Relaxed surfaces of In2SiB6O12 (R-3)

Miller indices refer to the conventional cell with roughly a = 6.8 Å, c = 17.0 Å. A slab's termination, or an adsorbate's site, needn't be the most stable one. Unless it was free, the lattice is the bulk crystal's, which may come from another functional.

A (0001) slab (12 B, 4 In, 24 O and 2 Si atoms), relaxed in r2SCAN:
42
Lattice="6.9558 0 0 -3.4779 6.0239 0 0 0 24.5247" pbc="T T F"
In 0 0 7.447
O 2.444 1.101 8.167
O 4.781 1.566 8.167
O 3.209 3.357 8.167
B 3.748 0.617 8.271
B 2.138 2.47 8.271
B 4.547 2.937 8.271
O 0.866 2.828 8.423
O -1.462 3.86 8.423
O 0.596 5.36 8.423
Si 0 4.016 9.412
O -0.566 2.684 10.503
O 1.437 4.192 10.503
O -0.871 5.172 10.503
B -0.266 1.388 10.618
B 2.409 5.099 10.618
B -2.143 5.561 10.618
O 5.662 0.444 10.693
O 1.032 0.899 10.693
O 3.741 4.681 10.693
In 3.478 2.008 11.709
In 0 4.016 12.815
O -0.263 1.343 13.831
O 2.446 5.125 13.831
O -2.184 5.58 13.831
B 5.621 0.463 13.906
B 1.069 0.925 13.906
B 3.744 4.636 13.906
O 4.349 0.852 14.022
O 2.041 1.832 14.022
O 4.044 3.34 14.022
Si 3.478 2.008 15.112
O 2.882 0.664 16.102
O 4.94 2.164 16.102
O 2.612 3.196 16.102
B -1.069 3.087 16.254
B 1.34 3.554 16.254
B -0.27 5.407 16.254
O 0.269 2.667 16.358
O -1.303 4.457 16.358
O 1.034 4.923 16.358
In 0 0 17.077

A (0001) slab (12 B, 4 In, 24 O and 2 Si atoms), relaxed in r2SCAN:
42
Lattice="6.9558 0 0 -3.4779 6.0239 0 0 0 26.789" pbc="T T F"
In 0 0 7.566
O -1.038 3.117 9.338
O 1.297 3.567 9.338
O -0.259 5.364 9.338
B 0.261 2.65 9.41
B -1.314 4.473 9.41
B 1.053 4.925 9.41
O 0.537 1.325 9.488
O -2.599 4.896 9.488
O 2.062 5.827 9.488
Si 0 0 10.601
O 1.439 0.179 11.61
O 6.081 1.156 11.61
O 2.914 4.688 11.61
B 2.42 1.089 11.696
B 4.803 1.551 11.696
B 3.211 3.384 11.696
O 3.743 0.664 11.788
O 2.182 2.45 11.788
O 4.509 2.91 11.788
In 0 4.016 12.775
In 0 0 14.014
O 2.447 1.106 15.001
O 4.774 1.566 15.001
O 3.213 3.352 15.001
B 3.745 0.632 15.093
B 2.153 2.465 15.093
B 4.536 2.927 15.093
O 0.875 2.86 15.179
O -1.439 3.837 15.179
O 0.564 5.352 15.179
Si 0 4.016 16.188
O -0.537 2.691 17.301
O 1.416 4.213 17.301
O -0.879 5.143 17.301
B -0.261 1.366 17.379
B 2.425 5.115 17.379
B -2.164 5.567 17.379
O 5.659 0.449 17.451
O 1.038 0.899 17.451
O 3.737 4.676 17.451
In 0 4.016 19.223

A (01-15) slab (24 B, 8 In, 48 O and 4 Si atoms), relaxed in r2SCAN:
84
Lattice="6.9558 0 0 3.4779 11.5246 0 0 0 25.9894" pbc="T T F"
O 2.855 4.696 7.603
O 6.737 10.463 7.805
O 9.057 10.963 7.923
B 3.218 3.484 7.999
In 7.39 4.663 8.056
B 8.048 10.103 8.115
O 4.529 3.041 8.176
O 2.186 2.581 8.33
B 5.665 9.782 8.349
O 4.394 10.233 8.261
In 3.649 6.691 8.357
O 8.261 8.849 8.68
B 4.827 1.869 8.849
Si 10.357 11.432 8.939
O 6.128 1.494 9.013
O 5.928 8.573 8.998
B 2.428 1.449 9.079
B 7.218 8.101 9.207
O 3.757 1.196 9.448
O 1.418 0.685 9.527
O 7.497 6.948 9.847
O 9.849 10.844 10.423
O 3.228 5.007 10.531
O 5.509 5.565 10.543
B 4.547 4.722 10.903
O 7.828 4.667 10.859
B 2.154 4.328 11.08
B 3.198 9.703 11.07
Si 6.954 6.174 11.348
O 4.501 9.353 11.34
O 9.125 8.897 11.506
In 6.953 1.949 11.62
O 4.758 3.54 11.6
In 6.903 10.929 11.648
O 2.433 3.187 11.831
O 6.101 7.682 11.832
B 4.821 8.059 11.757
B 2.43 7.604 11.937
O 3.761 7.256 12.144
B 3.723 2.827 12.215
O 8.417 6.729 12.215
O 6.429 5.448 12.912
O 4.005 1.858 13.078
O 6.673 0.05 13.846
O 2.016 0.576 13.775
B 6.71 4.479 13.775
B 4.526 11.226 14.052
O 8.001 4.119 14.158
B 9.09 10.771 14.233
O 7.81 11.148 14.157
In 7.009 7.902 14.341
O 5.675 3.766 14.389
In 3.481 5.357 14.369
O 4.787 9.934 14.483
Si 3.479 1.131 14.641
O 9.411 9.477 14.65
B 1.324 2.978 14.91
B 3.758 9.128 14.92
O 2.606 2.638 15.131
B 5.887 2.584 15.086
O 4.924 1.741 15.446
O 7.206 2.298 15.458
O 4.063 7.986 15.566
O 2.936 0.358 16.143
O 6.677 6.11 16.542
O 2.059 6.621 16.462
B 6.694 10.73 16.782
B 8.005 5.856 16.91
O 4.306 5.811 16.977
O 7.984 10.257 16.991
B 5.607 5.436 17.14
Si 3.555 7.398 17.051
O 5.65 9.981 17.31
In 6.784 0.614 17.632
B 8.246 9.048 17.64
O 8.248 4.724 17.66
O 9.518 8.597 17.728
O 5.905 4.265 17.813
In 3.043 2.643 17.933
B 5.864 8.728 17.874
B 7.216 3.822 17.991
O 4.855 7.867 18.066
O 7.175 8.368 18.184
O 7.579 2.61 18.386

A (0001) slab (18 B, 6 In, 36 O and 3 Si atoms), relaxed in r2SCAN with the first 23 atoms held:
63
Lattice="6.9558 0 0 -3.4779 6.0239 0 0 0 32.4475" pbc="T T F"
In 0 4.016 12.828
In 0 0 13.961
O 2.445 1.108 14.978
O 4.774 1.563 14.978
O 3.215 3.352 14.978
B 3.743 0.628 15.068
B 2.15 2.469 15.068
B 4.541 2.928 15.068
O 0.875 2.862 15.174
O -1.437 3.835 15.174
O 0.562 5.351 15.174
Si 0 4.016 16.224
O -0.562 2.681 17.273
O 1.437 4.197 17.273
O -0.875 5.17 17.273
B -0.265 1.38 17.38
B 2.415 5.104 17.38
B -2.15 5.563 17.38
O 5.66 0.445 17.469
O 1.033 0.9 17.469
O 3.741 4.68 17.469
In 3.478 2.008 18.487
In 0 4.016 19.619
In 0 0 7.557
O -1.038 3.117 9.333
O 1.297 3.567 9.333
O -0.259 5.364 9.333
B 0.261 2.65 9.405
B -1.313 4.473 9.405
B 1.052 4.925 9.405
O 0.537 1.325 9.479
O -2.599 4.897 9.479
O 2.062 5.827 9.479
Si 0 0 10.589
O 1.437 0.181 11.602
O 6.08 1.154 11.602
O 2.917 4.689 11.602
B 2.42 1.09 11.686
B 4.802 1.551 11.686
B 3.212 3.383 11.686
O 3.743 0.664 11.778
O 2.182 2.451 11.778
O 4.509 2.909 11.778
O -0.265 1.344 20.669
O 2.446 5.123 20.669
O -2.182 5.581 20.669
B 5.632 0.457 20.762
B 1.058 0.918 20.762
O 4.353 0.854 20.845
O 2.041 1.827 20.845
O 4.039 3.343 20.845
B 3.744 4.649 20.762
Si 3.478 2.008 21.859
O 2.941 0.683 22.968
O 4.894 2.205 22.968
B -1.052 3.107 23.043
O 2.599 3.135 22.968
B 1.313 3.559 23.043
B -0.261 5.381 23.043
O 0.259 2.668 23.115
O -1.297 4.465 23.115
O 1.038 4.915 23.115
In 3.478 2.008 24.891
